Relaxed point defects in Li6ZnSi3Te2Se8 (C2)

Each is one defect in a periodic cell, named by the atoms that it adds and removes. Nearby atoms may have rearranged, and its site needn't be the most stable one. Unless it was free, the lattice is the bulk crystal's, which may come from another functional.

One interstitial Te atom (Li18Se24Si9Te7Zn3, charge -2), loosely relaxed in r2SCAN+rVV10:
61
Lattice="6.411 -8.7539 -0.0354 6.411 8.7539 -0.0354 -0.1829 0 12.5733" pbc="T T T"
Si 6.313 -3.069 0.055
Se 1.8 -1.311 0.448
Se 8.292 1.563 0.368
Se 8.116 -4.168 0.763
Li 3.682 0.269 1.015
Li 10.127 -2.693 1.185
Li 9.946 3.217 1.28
Te 5.854 4.281 1.637
Te 5.524 -7.481 1.805
Te 5.677 -1.451 1.921
Li 7.989 0.071 2.324
Li 7.796 6.081 2.383
Li 7.507 -5.74 2.562
Se 2.8 1.337 2.952
Se 9.706 -1.436 3.304
Se 3.178 -4.148 3.365
Si 11.514 -0.215 3.823
Si 4.979 -2.942 3.92
Si 6.075 3.361 4.078
Se 7.138 1.314 4.256
Se 6.945 7.322 4.345
Se 6.777 -4.229 4.46
Te 3.639 3.16 4.638
Li 2.372 0.152 5.036
Li 9.041 2.787 5.007
Li 8.908 -2.877 5.187
Se 4.379 -1.397 5.496
Se 10.968 1.295 5.466
Zn 6.488 5.197 5.587
Zn 6.291 -0.006 6.191
Zn 6.302 -5.859 6.308
Se 4.393 5.219 6.639
Se 8.396 4.281 6.938
Se 1.796 1.564 7.138
Se 7.989 -1.513 7.151
Li 10.246 -0.241 7.387
Li 3.664 -2.7 7.541
Li 3.696 3.154 7.706
Se 5.77 1.684 7.893
Se 5.571 -4.268 8.116
Se 6.005 7.489 8.073
Si 7.659 2.81 8.5
Si 7.381 -3.037 8.751
Si 1.17 0.087 8.781
Se 9.401 1.539 9.09
Se 3.048 -1.055 9.296
Se 9.059 -4.249 9.548
Li 4.733 5.946 9.511
Li 4.953 0.344 9.768
Li 4.703 -5.643 9.999
Te 6.892 4.323 10.417
Te 6.736 -1.501 10.687
Te 6.808 -7.224 10.751
Li 2.54 -2.632 11.134
Li 9.002 0.117 11.107
Li 2.457 3.139 11.637
Se 10.837 -1.505 11.729
Se 4.449 1.614 11.751
Se 4.318 -4.23 12.008
Si 6.291 2.727 12.339
Si 6.145 8.513 12.451

One interstitial Te atom (Li18Se24Si9Te7Zn3, charge -1, atomic moments summing to 0.6 μB), loosely relaxed in r2SCAN+rVV10:
61
Lattice="6.411 -8.7539 -0.0354 6.411 8.7539 -0.0354 -0.1829 0 12.5733" pbc="T T T"
Si 6.303 -3.077 0.052
Se 8.288 1.554 0.354
Se 1.844 -1.237 0.455
Se 8.104 -4.19 0.754
Li 3.691 0.34 1.137
Li 10.11 -2.711 1.208
Li 9.906 3.24 1.282
Te 5.935 4.318 1.587
Te 5.487 -7.485 1.78
Te 5.675 -1.451 1.922
Li 7.978 0.062 2.298
Li 7.87 6.104 2.348
Li 7.398 -5.741 2.534
Se 2.691 1.331 3.119
Se 9.682 -1.434 3.317
Se 3.189 -4.145 3.396
Si 11.498 -0.218 3.807
Si 4.995 -2.933 3.923
Si 6.184 3.368 4.004
Se 7.153 1.304 4.245
Se 6.907 7.268 4.304
Te 3.669 3.364 4.365
Se 6.795 -4.221 4.453
Li 9.067 2.772 5.011
Li 8.819 -2.793 5.219
Li 2.311 0.007 5.151
Se 10.995 1.304 5.448
Se 4.423 -1.398 5.514
Zn 6.498 5.183 5.603
Zn 6.333 -0.01 6.205
Zn 6.331 -5.854 6.281
Se 4.328 5.016 6.546
Se 8.394 4.264 6.931
Se 1.813 1.548 7.104
Se 8.054 -1.471 7.189
Li 10.255 -0.113 7.436
Li 3.7 -2.739 7.53
Se 5.779 1.652 7.914
Li 3.675 3.071 7.881
Se 5.964 7.429 7.984
Se 5.629 -4.269 8.103
Si 7.655 2.812 8.512
Si 1.148 0.029 8.712
Si 7.408 -3.01 8.766
Se 9.409 1.577 9.127
Se 3.017 -1.094 9.258
Se 9.111 -4.182 9.58
Li 4.776 5.999 9.607
Li 4.899 0.333 9.804
Li 4.713 -5.601 9.985
Te 6.887 4.324 10.419
Te 6.778 -7.265 10.664
Te 6.719 -1.491 10.698
Li 9.011 0.1 11.108
Li 2.545 -2.625 11.158
Li 2.407 3.128 11.587
Se 10.853 -1.518 11.764
Se 4.413 1.62 11.797
Se 4.313 -4.242 12.01
Si 6.292 2.709 12.315
Si 6.157 8.522 12.44

One interstitial Si atom (Li18Se24Si10Te6Zn3, charge +4), loosely relaxed in r2SCAN+rVV10:
61
Lattice="6.411 -8.7539 -0.0354 6.411 8.7539 -0.0354 -0.1829 0 12.5733" pbc="T T T"
Si 6.353 8.499 0.095
Se 8.261 -4.178 0.433
Se 8.243 1.56 0.438
Se 1.747 -1.49 0.584
Li 3.59 0.071 1.029
Li 10.121 3.084 1.11
Li 10.06 -2.635 1.27
Te 5.91 -1.388 1.783
Te 5.836 4.359 1.847
Te 5.818 -7.379 1.979
Li 7.837 -5.641 2.269
Li 8.038 0.269 2.471
Li 7.88 5.954 2.609
Se 3.44 -4.272 3.263
Se 9.708 -1.283 3.322
Se 3.335 1.645 3.271
Si 4.724 -2.568 3.595
Si 5.321 2.784 3.73
Si 11.491 -0.1 3.896
Se 7.225 -4.508 4.422
Se 7.007 1.467 4.356
Se 6.84 7.268 4.466
Li 2.448 -0.144 4.989
Li 9.014 -2.808 5.074
Si 2.504 2.92 5.055
Li 8.95 2.956 5.06
Se 4.492 -1.501 5.514
Se 10.888 1.382 5.523
Se 4.479 4.085 5.467
Zn 6.214 -5.86 6.295
Zn 6.353 0.047 6.251
Zn 6.599 6.165 6.566
Se 1.901 1.57 6.734
Se 8.094 -1.491 6.929
Se 7.986 4.299 6.953
Li 3.63 -3.062 7.41
Li 9.907 0.117 7.451
Li 3.807 2.855 7.736
Se 5.7 -4.301 8.062
Se 5.752 1.465 8.142
Se 5.611 7.551 8.242
Si 7.48 -2.962 8.563
Si 7.48 2.846 8.685
Se 9.357 -4.073 9.026
Se 2.956 -1.225 9.112
Se 9.375 1.786 9.134
Si 0.974 -0.381 9.285
Li 4.846 -5.612 9.971
Li 4.767 0.26 10.083
Li 4.679 6.048 10.097
Te 6.818 -1.465 10.539
Te 6.778 4.37 10.609
Te 6.917 -7.285 10.83
Li 8.955 0.295 11.076
Li 2.697 3.375 11.147
Li 2.552 -2.718 11.205
Se 4.384 -4.228 11.93
Se 10.723 -1.255 11.975
Se 4.324 1.69 12.012
Si 6.23 -3.106 12.406
Si 6.243 2.72 12.502

One interstitial Si atom (Li18Se24Si10Te6Zn3, charge +3, atomic moments summing to 0.6 μB), relaxed in r2SCAN+rVV10:
61
Lattice="6.411 -8.7539 -0.0354 6.411 8.7539 -0.0354 -0.1829 0 12.5733" pbc="T T T"
Si 6.384 8.523 -0.019
Se 8.282 -4.178 0.478
Se 1.74 -1.499 0.52
Se 8.266 1.574 0.451
Li 3.612 0.009 1.038
Li 10.09 -2.62 1.246
Li 10.116 3.131 1.164
Te 5.871 -1.441 1.832
Te 5.808 -7.392 1.92
Te 5.849 4.346 1.881
Li 7.741 -5.592 2.322
Li 7.972 0.219 2.444
Li 7.927 6.021 2.592
Se 3.391 -4.232 3.269
Se 9.709 -1.281 3.302
Se 3.28 1.654 3.294
Si 5.056 -2.87 3.742
Si 5.287 2.772 3.749
Si 11.495 -0.084 3.867
Se 7.016 -4.383 4.446
Se 6.958 1.436 4.366
Se 6.854 7.303 4.444
Li 8.914 2.957 4.983
Li 8.968 -2.782 5.066
Li 2.478 -0.153 5.094
Si 2.451 2.939 5.092
Se 4.516 -1.543 5.495
Se 10.842 1.392 5.484
Se 4.455 4.093 5.5
Zn 6.122 -5.831 6.326
Zn 6.32 -0.041 6.267
Zn 6.573 6.171 6.542
Se 1.707 1.5 6.932
Se 7.995 4.309 6.917
Se 8.137 -1.485 6.975
Li 3.634 -2.988 7.411
Li 10.029 0.072 7.459
Li 3.752 2.801 7.763
Se 5.679 -4.265 8.112
Se 5.754 1.456 8.133
Se 5.671 7.533 8.259
Si 7.495 -2.962 8.593
Si 7.491 2.844 8.638
Si 1.127 -0.083 8.869
Se 9.355 -4.103 9.073
Se 2.995 -1.228 9.115
Se 9.387 1.785 9.096
Li 4.838 -5.611 10.011
Li 4.78 0.233 10.072
Li 4.726 6.042 10.071
Te 6.849 -1.475 10.57
Te 6.803 4.339 10.588
Te 6.926 -7.279 10.728
Li 2.574 -2.695 11.144
Li 8.97 0.319 11.069
Li 2.643 3.313 11.193
Se 10.731 -1.249 11.933
Se 4.405 -4.209 11.957
Se 4.345 1.666 12.03
Si 6.248 -3.08 12.466
Si 6.257 2.721 12.51

Se in place of one Li atom (Li17Se25Si9Te6Zn3, charge +3), loosely relaxed in r2SCAN+rVV10:
60
Lattice="6.411 -8.7539 -0.0354 6.411 8.7539 -0.0354 -0.1829 0 12.5733" pbc="T T T"
Se 8.302 -4.284 0.524
Se 1.832 -1.358 0.521
Se 8.245 1.625 0.45
Li 10.144 -2.754 1.182
Li 3.484 0.372 1.228
Li 10.182 3.202 1.34
Te 5.672 -1.548 1.83
Te 5.798 -7.359 1.871
Te 5.86 4.309 1.896
Li 7.826 -5.607 2.532
Se 7.782 0.192 2.539
Li 7.858 6.151 2.519
Se 3.302 -4.05 3.3
Se 9.758 -1.387 3.314
Se 3.249 1.644 3.323
Si 5.009 2.876 3.827
Si 11.554 -0.004 3.855
Si 5.139 -3.021 4.014
Se 6.915 -4.326 4.443
Se 6.825 7.333 4.404
Se 6.864 1.581 4.551
Li 8.987 3.039 4.983
Li 2.454 -0.007 5.056
Li 8.858 -2.962 5.152
Se 4.501 -1.473 5.533
Se 10.839 1.417 5.466
Se 4.502 4.332 5.484
Zn 6.298 -5.897 6.313
Zn 6.325 5.801 6.317
Zn 6.333 -0.176 6.448
Se 1.702 1.374 7.004
Se 8.163 4.317 6.983
Se 8.23 -1.517 7.053
Li 3.655 2.906 7.427
Li 3.721 -2.915 7.493
Li 10.182 0.043 7.506
Se 5.738 1.577 8.043
Se 5.741 -4.296 8.103
Se 5.726 7.34 8.12
Si 7.582 -3.062 8.623
Si 7.564 2.822 8.61
Si 1.113 -0.101 8.653
Se 9.403 -4.221 9.151
Se 2.961 -1.239 9.158
Se 9.387 1.693 9.206
Li 4.798 0.209 9.893
Li 4.782 -5.554 10.018
Li 4.79 6.025 9.996
Te 6.81 -7.352 10.591
Te 6.872 -1.519 10.562
Te 6.913 4.308 10.626
Li 9.026 0.126 11.097
Li 2.611 -2.593 11.179
Li 2.536 3.125 11.174
Se 4.376 1.538 11.924
Se 10.805 -1.359 11.952
Se 4.408 -4.149 12.063
Si 6.353 -3.137 12.44
Si 6.111 2.771 12.481
Si 6.232 8.544 12.495

Se in place of one Li atom (Li17Se25Si9Te6Zn3, charge -1), loosely relaxed in r2SCAN+rVV10:
60
Lattice="6.411 -8.7539 -0.0354 6.411 8.7539 -0.0354 -0.1829 0 12.5733" pbc="T T T"
Si 0.201 -0.253 0.083
Se 8.189 1.612 0.368
Se 8.153 -4.353 0.557
Se 2.037 -1.379 0.657
Li 10.024 3.088 1.241
Li 9.913 -2.677 1.328
Li 3.787 0.261 1.359
Te 5.835 -7.344 1.886
Te 5.818 -1.598 1.941
Te 5.722 4.353 1.905
Li 7.817 0.327 2.429
Li 7.872 5.942 2.524
Li 7.825 -5.616 2.633
Se 9.627 -1.17 3.309
Se 3.3 -4.275 3.371
Se 3.266 1.653 3.357
Si 11.509 -0.06 3.813
Si 5.092 -3.056 3.921
Si 5.076 2.852 3.879
Se 6.905 7.382 4.316
Se 6.861 1.525 4.418
Se 6.892 -4.321 4.531
Li 8.856 -2.808 5.06
Li 2.499 0.002 5.074
Li 8.927 2.845 5.095
Se 4.441 -1.572 5.542
Se 10.913 1.32 5.538
Se 4.415 4.36 5.483
Zn 6.254 5.872 6.112
Zn 6.253 -0.03 6.268
Zn 6.279 -5.901 6.369
Se 8.014 4.397 6.866
Se 8.066 -1.485 7.074
Se 1.773 1.399 7.054
Li 3.695 -3.031 7.5
Li 3.673 2.996 7.49
Li 10.151 -0.116 7.67
Se 5.621 1.533 8.105
Se 5.876 7.328 8.053
Se 5.698 -4.397 8.262
Si 7.306 2.999 8.55
Se 9.375 2.081 8.609
Si 7.455 -3.002 8.71
Si 1.233 -0.128 8.68
Se 9.371 -4.082 9.156
Se 3.064 -1.308 9.188
Li 10.728 -2.101 9.791
Li 4.867 0.164 10.077
Li 4.817 -6.027 10.241
Se 9.926 0.403 10.279
Te 6.626 4.423 10.554
Te 7.111 -7.421 10.695
Te 6.921 -1.544 10.758
Li 2.485 -2.725 11.19
Li 2.679 3.293 11.244
Se 4.298 -4.309 11.971
Se 4.345 1.61 11.997
Se 11.06 -1.501 12.125
Si 6.141 -3.186 12.531
Si 6.187 2.764 12.519

Se in place of one Li atom (Li17Se25Si9Te6Zn3, charge -3), loosely relaxed in r2SCAN+rVV10:
60
Lattice="6.411 -8.7539 -0.0354 6.411 8.7539 -0.0354 -0.1829 0 12.5733" pbc="T T T"
Si 6.325 -2.925 -0.032
Si 6.266 2.821 -0.013
Se 8.275 -3.912 0.482
Se 1.823 -1.274 0.573
Se 8.029 1.65 0.609
Li 10.017 3.191 1.024
Te 5.936 -6.913 1.295
Li 3.628 0.313 1.346
Li 9.797 -2.105 1.411
Te 5.781 -1.416 1.938
Te 5.593 4.432 1.875
Li 7.908 -5.466 2.349
Li 7.813 6.019 2.553
Se 9.147 -0.111 2.776
Se 3.308 -4.246 3.216
Se 3.148 1.75 3.359
Si 5.084 -3.021 3.787
Si 11.666 -0.113 3.768
Se 10.116 -1.952 3.941
Si 5.009 2.882 3.911
Se 6.788 1.525 4.214
Se 6.851 -4.372 4.34
Se 7.252 7.18 4.605
Li 8.98 2.702 4.836
Li 2.643 -0.024 5.047
Li 8.724 -3.225 5.452
Se 4.572 -1.564 5.487
Se 10.891 1.361 5.641
Se 4.545 4.259 5.69
Zn 6.373 0.021 6.109
Zn 6.251 -5.91 6.214
Zn 6.523 5.688 6.26
Se 1.797 1.446 6.925
Se 8.252 4.098 7.005
Se 8.161 -1.452 7.066
Li 3.688 -2.964 7.375
Li 10.197 0.03 7.576
Li 3.729 2.908 7.647
Se 5.8 7.302 8.037
Se 5.746 -4.27 8.087
Se 5.781 1.472 8.083
Si 1.165 -0.085 8.512
Si 7.477 -2.915 8.68
Si 7.583 2.743 8.702
Se 2.994 -1.266 9.066
Se 9.303 -4.095 9.242
Se 9.37 1.593 9.403
Li 4.782 6.121 9.949
Li 4.83 -5.596 10.014
Li 4.714 0.263 9.972
Te 6.891 -7.39 10.445
Te 6.809 -1.361 10.621
Te 6.789 4.337 10.569
Li 2.438 -2.505 11.162
Li 2.385 3.255 11.317
Li 8.991 0.259 11.477
Se 4.313 -4.006 11.832
Se 4.244 1.67 11.941
Se 10.889 -1.344 11.956
Si 6.266 8.69 12.472

Se in place of one Li atom (Li17Se25Si9Te6Zn3, charge +2, atomic moments summing to 0.6 μB), loosely relaxed in r2SCAN+rVV10:
60
Lattice="6.411 -8.7539 -0.0354 6.411 8.7539 -0.0354 -0.1829 0 12.5733" pbc="T T T"
Si 6.446 -3.126 0.032
Si 6.433 8.548 0.011
Se 8.268 -4.298 0.51
Se 1.833 -1.383 0.547
Se 8.241 1.758 0.561
Li 3.666 0.19 1.334
Li 10.211 3.301 1.298
Li 10.04 -2.807 1.468
Te 5.772 -7.37 1.9
Te 5.83 -1.521 1.914
Te 5.9 4.281 1.901
Li 7.84 -5.625 2.542
Li 7.885 0.166 2.524
Li 7.916 6.089 2.564
Se 3.278 1.651 3.308
Se 3.309 -4.157 3.36
Se 9.687 -1.26 3.355
Si 5.142 -3.008 3.913
Si 11.518 -0.098 3.875
Si 5.11 2.777 3.871
Se 6.941 -4.303 4.432
Se 6.933 1.507 4.384
Se 6.923 7.38 4.414
Li 8.927 2.917 4.989
Li 8.929 -2.899 5.076
Li 2.517 0.038 5.067
Se 4.491 -1.502 5.501
Se 10.897 1.415 5.481
Se 4.506 4.306 5.46
Zn 6.329 -5.885 6.238
Zn 6.332 -0.063 6.2
Zn 6.315 5.788 6.198
Se 8.168 -1.479 7.03
Se 8.154 4.304 6.97
Se 1.727 1.398 7.053
Li 10.179 -0.007 7.432
Li 3.684 2.953 7.43
Li 3.709 -2.88 7.453
Se 5.683 1.516 8.037
Se 5.722 -4.276 8.057
Se 5.738 7.324 8.068
Si 7.546 -3.03 8.58
Si 1.114 -0.121 8.641
Si 7.381 2.891 8.56
Se 9.346 1.823 9.099
Se 9.34 -4.198 9.171
Se 2.942 -1.274 9.194
Li 4.718 0.271 9.922
Li 4.706 6.078 9.915
Li 4.867 -5.538 9.981
Te 6.745 -7.42 10.599
Te 6.743 -1.55 10.592
Te 6.776 4.362 10.568
Li 2.552 -2.657 11.203
Li 2.47 3.105 11.184
Se 9.271 0.513 11.327
Se 4.413 -4.189 11.946
Se 4.329 1.54 11.968
Se 10.833 -1.523 12.08
Si 6.082 2.784 12.446

Se in place of one Li atom (Li17Se25Si9Te6Zn3, charge -2, atomic moments summing to 0.6 μB), loosely relaxed in r2SCAN+rVV10:
60
Lattice="6.411 -8.7539 -0.0354 6.411 8.7539 -0.0354 -0.1829 0 12.5733" pbc="T T T"
Si 6.356 -3.02 -0.006
Si 6.362 2.8 -0.034
Se 8.281 -4.066 0.458
Se 1.895 -1.282 0.521
Se 8.132 1.627 0.566
Li 10.129 3.099 1.198
Li 9.906 -2.333 1.354
Li 3.695 0.302 1.352
Te 5.982 -7.178 1.73
Te 5.692 4.414 1.85
Te 5.854 -1.459 1.949
Li 7.931 -5.454 2.436
Li 7.814 6.093 2.496
Se 9.186 -0.276 2.689
Se 3.243 -4.182 3.239
Se 3.225 1.774 3.357
Si 5.047 -3.002 3.814
Si 11.373 -0.154 3.761
Se 10.005 -2.182 3.945
Si 5.1 2.878 3.88
Se 6.856 1.508 4.214
Se 6.785 -4.386 4.386
Se 7.055 7.399 4.427
Li 8.885 2.868 4.91
Li 2.561 0.055 5.032
Se 4.488 -1.52 5.481
Se 10.79 1.365 5.521
Li 8.658 -3.324 5.598
Se 4.619 4.282 5.644
Zn 6.305 0.047 6.108
Zn 6.194 -5.948 6.217
Zn 6.51 5.852 6.17
Se 1.742 1.469 6.976
Se 8.229 4.258 6.979
Se 8.081 -1.43 7.058
Li 3.717 -2.892 7.443
Li 10.139 0.02 7.491
Li 3.72 2.937 7.591
Se 5.791 7.379 8.03
Se 5.723 -4.276 8.087
Se 5.761 1.533 8.059
Si 1.144 -0.035 8.6
Si 7.559 2.828 8.637
Si 7.457 -2.915 8.674
Se 2.981 -1.201 9.134
Se 9.331 -4.053 9.167
Se 9.358 1.651 9.259
Li 4.81 6.151 9.94
Li 4.802 -5.591 9.985
Li 4.77 0.294 9.97
Te 6.883 -7.311 10.55
Te 6.811 4.369 10.561
Te 6.795 -1.418 10.651
Li 2.53 -2.606 11.17
Li 2.53 3.255 11.223
Li 8.985 0.287 11.33
Se 4.357 -4.164 11.939
Se 10.897 -1.283 11.935
Se 4.328 1.66 11.96
Si -0.11 -0.082 12.57

Se in place of one Zn atom (Li18Se25Si9Te6Zn2, charge +1, atomic moments summing to 0.6 μB), loosely relaxed in r2SCAN+rVV10:
60
Lattice="6.411 -8.7539 -0.0354 6.411 8.7539 -0.0354 -0.1829 0 12.5733" pbc="T T T"
Si 6.412 -3.096 -0.035
Si 6.408 2.73 -0.035
Si 6.407 8.537 -0.033
Se 8.22 -4.27 0.532
Se 8.248 1.608 0.546
Se 1.843 -1.331 0.559
Li 10.046 -2.713 1.226
Li 3.593 0.341 1.267
Li 10.065 3.205 1.275
Te 5.736 -1.434 1.82
Te 5.793 -7.382 1.89
Te 5.778 4.325 1.879
Li 7.816 0.222 2.509
Li 7.845 6 2.472
Li 7.801 -5.569 2.567
Se 3.279 -4.144 3.344
Se 9.643 -1.303 3.277
Se 3.249 1.712 3.327
Si 11.557 -0.258 3.692
Si 5.045 -2.866 3.827
Si 5.102 2.843 3.863
Se 6.865 -4.091 4.331
Se 6.912 1.556 4.399
Se 6.921 7.271 4.388
Li 2.487 -0.01 4.922
Li 8.907 2.985 5.023
Li 8.927 -2.867 5.102
Se 10.854 1.168 5.396
Se 4.46 -1.415 5.492
Se 4.467 4.317 5.499
Se 6.348 -6.254 6.169
Zn 6.32 0.022 6.251
Zn 6.316 5.725 6.255
Se 8.18 -1.414 7.009
Se 8.17 4.322 7.007
Se 1.792 1.157 7.125
Li 3.712 -2.861 7.405
Li 3.729 2.971 7.481
Li 10.153 -0.015 7.6
Se 5.733 1.554 8.108
Se 5.72 7.268 8.127
Se 5.77 -4.099 8.152
Si 7.54 2.847 8.642
Si 7.589 -2.876 8.664
Si 1.085 -0.259 8.822
Se 9.36 -4.145 9.151
Se 2.998 -1.308 9.241
Se 9.393 1.719 9.179
Li 4.848 -5.568 9.924
Li 4.819 0.227 9.997
Li 4.789 5.997 10.04
Te 6.844 -7.381 10.622
Te 6.862 4.327 10.629
Te 6.895 -1.442 10.674
Li 9.038 0.339 11.227
Li 2.569 3.213 11.22
Li 2.598 -2.721 11.288
Se 10.785 -1.326 11.948
Se 4.429 -4.282 11.968
Se 4.381 1.619 11.952

Se in place of one Si atom (Li18Se25Si8Te6Zn3, charge +2), loosely relaxed in r2SCAN+rVV10:
60
Lattice="6.411 -8.7539 -0.0354 6.411 8.7539 -0.0354 -0.1829 0 12.5733" pbc="T T T"
Si 6.55 -3.187 0.032
Se 8.412 1.645 0.319
Se 8.194 -4.619 0.495
Se 2.021 -1.319 0.5
Li 10.032 -2.953 1.138
Li 3.928 0.188 1.293
Li 10.143 3.192 1.283
Te 5.894 -7.385 1.814
Te 5.872 4.275 1.82
Te 6.224 -1.656 2.099
Li 7.925 5.973 2.347
Li 7.877 0.635 2.439
Li 7.911 -5.611 2.76
Se 9.267 -1.329 2.958
Se 3.294 -4.185 3.349
Se 3.348 1.592 3.25
Se 11.391 -0.194 3.692
Si 5.109 2.828 3.817
Si 5.118 -3.078 4.001
Se 6.903 7.24 4.247
Se 6.912 1.585 4.454
Se 6.753 -4.501 4.658
Li 8.726 -2.904 4.953
Li 2.425 0.057 5.001
Li 8.844 3.06 5.104
Se 4.363 4.356 5.362
Se 4.444 -1.491 5.491
Zn 6.134 5.841 6.124
Zn 6.271 -0.011 6.237
Se 10.373 1.7 6.603
Zn 6.082 -5.78 6.671
Se 8.025 4.522 6.884
Se 8.065 -1.518 7.001
Se 1.545 1.43 6.951
Li 3.592 2.932 7.332
Li 3.684 -2.86 7.447
Li 10.052 -0.398 7.809
Se 5.678 1.591 8.049
Se 5.777 7.271 8.097
Se 5.656 -4.125 8.373
Si 7.381 3.02 8.432
Si 1.112 -0.093 8.589
Si 7.562 -2.963 8.706
Se 9.449 1.963 8.82
Se 9.388 -4.183 9.098
Se 3.012 -1.142 9.088
Li 4.941 0.16 9.969
Li 4.835 5.968 9.972
Li 4.861 -5.514 10.225
Te 6.951 4.355 10.55
Te 6.834 -7.385 10.552
Te 7.034 -1.505 10.75
Li 2.651 -2.549 11.085
Li 2.652 3.051 11.092
Li 9.223 0.132 11.196
Se 4.501 1.539 11.925
Se 10.957 -1.449 11.978
Se 4.379 -4.058 12.121
Si 6.312 2.717 12.436
Si 6.378 8.492 12.473

Se in place of one Si atom (Li18Se25Si8Te6Zn3, charge +1, atomic moments summing to 0.6 μB), loosely relaxed in r2SCAN+rVV10:
60
Lattice="6.411 -8.7539 -0.0354 6.411 8.7539 -0.0354 -0.1829 0 12.5733" pbc="T T T"
Si 6.495 -3.088 -0.008
Se 8.343 -4.222 0.525
Se 1.854 -1.278 0.542
Se 8.262 1.576 0.46
Li 9.945 3.259 1.249
Li 10.157 -2.627 1.268
Li 3.747 0.234 1.279
Te 5.852 -7.102 1.526
Te 5.81 4.304 1.86
Te 5.898 -1.528 1.955
Li 7.817 6.064 2.433
Li 7.911 -5.586 2.531
Li 7.853 0.354 2.518
Se 3.292 1.634 3.292
Se 3.226 -4.133 3.351
Se 9.611 -1.224 3.356
Si 5.098 2.818 3.844
Si 5.097 -3.03 3.9
Se 11.531 -0.007 3.911
Se 6.896 1.547 4.431
Se 6.808 -4.43 4.461
Se 6.936 7.244 4.467
Li 2.532 0.015 5.02
Li 8.898 2.952 5.021
Li 8.819 -2.996 5.068
Se 4.487 -1.52 5.505
Se 4.452 4.31 5.463
Se 10.708 1.354 5.862
Zn 6.31 -0.035 6.257
Zn 6.285 5.705 6.307
Zn 6.21 -5.895 6.393
Se 8.111 -1.547 7.005
Se 1.693 1.376 6.961
Se 8.161 4.318 6.99
Li 3.684 2.904 7.437
Li 3.712 -2.892 7.472
Li 10.069 -0.229 7.698
Se 5.736 1.541 8.079
Se 5.767 7.299 8.105
Se 5.698 -4.277 8.157
Si 1.15 -0.12 8.605
Si 7.526 2.84 8.608
Si 7.529 -3.023 8.656
Se 9.368 -4.194 9.138
Se 9.401 1.713 9.11
Se 2.989 -1.243 9.174
Li 4.803 -5.597 10.033
Li 4.825 0.211 9.958
Li 4.802 5.997 9.996
Te 6.88 -7.345 10.496
Te 6.874 -1.499 10.621
Te 6.882 4.331 10.6
Li 9.029 0.25 11.142
Li 2.609 -2.631 11.227
Li 2.588 3.162 11.214
Se 10.839 -1.322 11.915
Se 4.401 1.574 11.939
Se 4.457 -4.218 12.024
Si 6.275 8.602 12.409
Si 6.232 2.712 12.49

Te in place of one Li atom (Li17Se24Si9Te7Zn3, charge +1), relaxed in r2SCAN+rVV10:
60
Lattice="6.411 -8.7539 -0.0354 6.411 8.7539 -0.0354 -0.1829 0 12.5733" pbc="T T T"
Si 0.151 -0.206 0.047
Se 8.177 -4.354 0.494
Se 1.952 -1.38 0.577
Se 8.199 1.816 0.739
Li 9.917 -2.77 1.342
Li 3.733 0.235 1.332
Li 10.204 3.232 1.401
Te 5.843 -7.385 1.905
Te 5.807 -1.559 1.881
Te 5.764 4.344 1.894
Li 7.876 6.033 2.533
Li 7.853 -5.613 2.563
Li 7.813 0.132 2.572
Se 9.682 -1.273 3.303
Se 3.273 1.648 3.318
Se 3.277 -4.16 3.408
Si 11.519 -0.114 3.832
Si 5.118 -3.001 3.904
Si 5.081 2.816 3.883
Se 6.912 -4.303 4.435
Se 6.901 1.541 4.406
Se 6.905 7.352 4.395
Li 2.51 0.004 5.047
Li 8.915 2.918 5.038
Li 8.882 -2.874 5.066
Se 10.899 1.39 5.438
Se 4.495 -1.497 5.508
Se 4.431 4.308 5.488
Zn 6.315 -5.895 6.248
Zn 6.323 -0.04 6.239
Zn 6.218 5.83 6.197
Se 8.063 4.391 6.921
Se 8.128 -1.5 7.046
Se 1.73 1.376 7.017
Li 3.715 -2.933 7.432
Li 10.123 -0.021 7.383
Li 3.687 2.913 7.464
Se 5.707 -4.338 8.071
Se 5.716 1.522 8.093
Se 5.7 7.367 8.083
Si 7.427 2.925 8.528
Si 7.483 -3.032 8.634
Si 1.13 -0.13 8.623
Se 9.47 1.973 8.85
Se 9.326 -4.2 9.136
Se 2.952 -1.296 9.15
Li 4.717 6.034 9.907
Li 4.788 0.155 9.96
Li 4.909 -5.566 10.06
Te 6.889 -7.408 10.598
Te 6.755 -1.619 10.623
Te 6.821 4.351 10.581
Li 2.604 -2.665 11.189
Li 2.551 3.162 11.19
Te 9.488 0.737 11.325
Se 4.366 1.556 11.946
Se 4.299 -4.297 12.028
Se 10.95 -1.486 12.052
Si 6.164 -3.184 12.522
Si 6.103 2.805 12.494
